Relaxed crystal structures

ScTiFe2 (Cmcm), relaxed in PBEsol:
{"group": "Cmcm", "cell": {"a": 6.009, "b": 8.483, "c": 4.192}, "sites": [["Ti", "4c", 0, 0.1228, 0.25], ["Fe", "8g", 0.2629, 0.3753, 0.25], ["Sc", "4c", 0, 0.6255, 0.25]]}

TcFeCo2 (Cmcm), relaxed in PBEsol:
{"group": "Cmcm", "cell": {"a": 4.986, "b": 8.737, "c": 3.988}, "sites": [["Fe", "4c", 0, 0.1637, 0.25], ["Co", "8g", 0.2547, 0.4194, 0.25], ["Tc", "4c", 0, 0.6689, 0.25]]}

TcFe2Co (Cmcm), relaxed in PBEsol:
{"group": "Cmcm", "cell": {"a": 5.03, "b": 8.645, "c": 3.981}, "sites": [["Co", "4c", 0, 0.163, 0.25], ["Fe", "8g", 0.2577, 0.4189, 0.25], ["Tc", "4c", 0, 0.664, 0.25]]}

Fe2CoSi (Cmcm), relaxed in PBEsol:
{"group": "Cmcm", "cell": {"a": 4.831, "b": 8.739, "c": 4.019}, "sites": [["Co", "4c", 0, 0.176, 0.25], ["Fe", "8g", 0.2509, 0.4225, 0.25], ["Si", "4c", 0, 0.6726, 0.25]]}

FeCo2Os (Cmcm), relaxed in PBEsol:
{"group": "Cmcm", "cell": {"a": 5.013, "b": 8.733, "c": 4.02}, "sites": [["Fe", "4c", 0, 0.1647, 0.25], ["Co", "8g", 0.2525, 0.4185, 0.25], ["Os", "4c", 0, 0.6674, 0.25]]}
